Relaxed point defects in Ti6C5 (C2/m)

Each is one defect in a periodic cell, named by the atoms that it adds and removes. Nearby atoms may have rearranged, and its site needn't be the most stable one. Unless it was free, the lattice is the bulk crystal's, which may come from another functional.

Co in place of one Ti atom (C40CoTi47), relaxed in r2SCAN:
88
Lattice="3.572 0 -10.0083 -10.6329 0 -0.0057 3.5305 9.1807 5.007" pbc="T T T"
C -7.045 0.023 -9.988
C -1.751 0.001 -10.009
Ti 1.918 0.012 -8.822
Ti -0.914 1.614 -8.782
Co -6.28 1.687 -8.819
C -2.651 1.532 -7.516
C 2.707 1.533 -7.525
C -5.312 3.034 -7.528
C 0.022 3.056 -7.514
Ti 0.979 1.616 -6.252
Ti 3.621 2.967 -6.258
Ti -7.156 0 -6.198
Ti -4.371 1.601 -6.243
Ti -1.701 2.975 -6.238
Ti -4.521 4.576 -6.208
Ti 0.808 4.594 -6.186
Ti -1.704 6.205 -6.234
Ti 3.611 6.209 -6.228
C -8.841 0.001 -5.019
C -6.187 1.531 -5.023
C -0.865 1.528 -5.016
C -3.537 3.059 -5.017
C 1.791 3.061 -5.008
C -0.874 4.589 -5.006
C 4.442 4.59 -5.007
C -3.533 6.12 -5.01
C 1.785 6.12 -5.001
C -0.881 7.661 -4.999
C 4.448 7.659 -4.999
Ti -5.213 -0.001 -3.828
Ti 0.112 0.003 -3.829
Ti -8.014 1.615 -3.782
Ti -2.704 1.608 -3.781
Ti -5.358 2.978 -3.781
Ti -0.045 2.975 -3.78
Ti -2.555 4.587 -3.83
Ti 2.76 4.591 -3.825
Ti -5.361 6.203 -3.777
Ti -0.041 6.199 -3.771
Ti -2.696 7.567 -3.773
Ti 2.615 7.573 -3.771
Ti 0.099 9.179 -3.818
C -4.431 1.534 -2.503
C 0.895 1.533 -2.489
C -7.089 3.052 -2.505
C -1.766 3.051 -2.506
C -1.766 6.114 -2.498
C 3.557 6.12 -2.499
C 0.894 7.644 -2.496
C -4.415 7.664 -2.511
Ti -8.952 0.008 -1.163
Ti -3.638 0.003 -1.18
Ti -6.152 1.61 -1.231
Ti -0.82 1.615 -1.217
Ti -3.49 2.979 -1.235
Ti 1.818 2.97 -1.209
Ti -6.296 4.589 -1.184
Ti -0.971 4.579 -1.173
Ti -3.485 6.202 -1.229
Ti 1.831 6.201 -1.228
Ti -0.82 7.554 -1.218
Ti 4.487 7.565 -1.224
Ti 1.68 9.179 -1.181
C -8.001 1.52 0.019
C -2.645 1.533 0.002
C -5.323 3.059 0.003
C -0.004 3.079 -0.023
C -7.982 4.577 0.002
C -2.66 4.59 0.001
C -5.317 6.118 -0.002
C 0.003 6.121 0.01
C -2.656 7.65 -0.001
C 2.663 7.652 0.006
C 0.001 9.178 0.001
Ti -7.171 2.955 1.226
Ti -1.798 2.977 1.222
Ti -4.335 4.59 1.182
Ti 0.969 4.566 1.182
Ti -7.142 6.203 1.225
Ti -1.83 6.204 1.233
Ti -4.482 7.574 1.226
Ti 0.832 7.565 1.234
C -3.552 6.124 2.504
C 1.772 6.127 2.509
C -6.209 7.657 2.505
C -0.89 7.65 2.508
Ti -2.617 7.568 3.779
Ti 2.702 7.575 3.78

Co in place of one C atom (C39CoTi48), relaxed in r2SCAN:
88
Lattice="3.572 0 -10.0083 -10.6329 0 -0.0057 3.5305 9.1807 5.007" pbc="T T T"
C 3.516 0.055 -9.962
Ti -6.058 1.723 -8.879
Ti -3.419 0.021 -8.84
Ti -0.915 1.625 -8.797
Co 2.975 0.741 -7.748
C -2.631 1.543 -7.51
C 0.057 3.028 -7.508
C -5.28 3.082 -7.509
Ti 3.587 6.156 -6.264
Ti -1.846 0.011 -6.19
Ti -4.357 1.628 -6.231
Ti 0.937 1.59 -6.196
Ti -1.701 2.993 -6.237
Ti 3.642 2.995 -6.203
Ti -4.493 4.605 -6.187
Ti 0.806 4.573 -6.185
Ti -1.717 6.205 -6.212
C 4.378 7.583 -5.082
C -3.519 0.008 -5.001
C -6.167 1.549 -4.958
C -0.859 1.536 -5.005
C 1.8 3.049 -5.013
C -3.522 3.076 -5.007
C -0.878 4.6 -4.999
C 4.439 4.584 -5.013
C -3.545 6.142 -4.99
C 1.767 6.105 -5.009
C -0.891 7.674 -4.989
C -8.849 -0.001 -4.917
Ti 5.121 9.087 -4.022
Ti -5.172 0.002 -3.781
Ti 0.092 0.011 -3.793
Ti -2.687 1.63 -3.785
Ti -5.339 3.007 -3.763
Ti -0.042 2.997 -3.772
Ti -2.561 4.614 -3.818
Ti 2.757 4.598 -3.818
Ti -5.371 6.198 -3.784
Ti -0.061 6.216 -3.77
Ti 2.584 7.55 -3.794
Ti -2.74 7.626 -3.759
Ti -8.022 1.635 -3.738
C -4.418 1.546 -2.513
C 0.889 1.55 -2.487
C -7.067 3.086 -2.508
C -1.767 3.081 -2.507
C 3.552 6.144 -2.505
C -1.781 6.156 -2.492
C 0.889 7.659 -2.501
C -4.438 7.801 -2.486
Ti -3.498 3.007 -1.252
Ti 1.848 3.026 -1.251
Ti -8.966 0.013 -1.173
Ti -6.146 1.636 -1.239
Ti -0.827 1.635 -1.22
Ti -6.274 4.625 -1.192
Ti -0.972 4.607 -1.191
Ti -3.489 6.209 -1.211
Ti 1.839 6.22 -1.23
Ti -0.821 7.57 -1.209
Ti 4.502 7.611 -1.216
Ti -3.541 9.115 -0.896
C -2.698 1.553 -0.054
C -5.33 0.002 -0.018
C -7.925 1.562 -0.039
C -5.309 3.084 -0.012
C 0.01 3.103 -0.016
C -2.648 4.585 0.007
C 2.677 4.62 -0.005
C -5.309 6.133 0.008
C 0.008 6.127 0
C 2.662 7.67 0.004
C -2.627 7.602 0.08
Ti -7.092 3.026 1.22
Ti -1.832 2.996 1.193
Ti -4.341 4.592 1.19
Ti 0.999 4.617 1.176
Ti -7.14 6.214 1.225
Ti 0.84 7.574 1.228
Ti -1.81 6.168 1.256
Ti -4.496 7.545 1.286
C -3.557 6.106 2.519
C 1.767 6.126 2.501
C -0.901 7.636 2.501
C -6.223 7.658 2.527
Ti -2.637 7.562 3.777
Ti 2.686 7.566 3.769
Ti -0.155 9.178 3.762
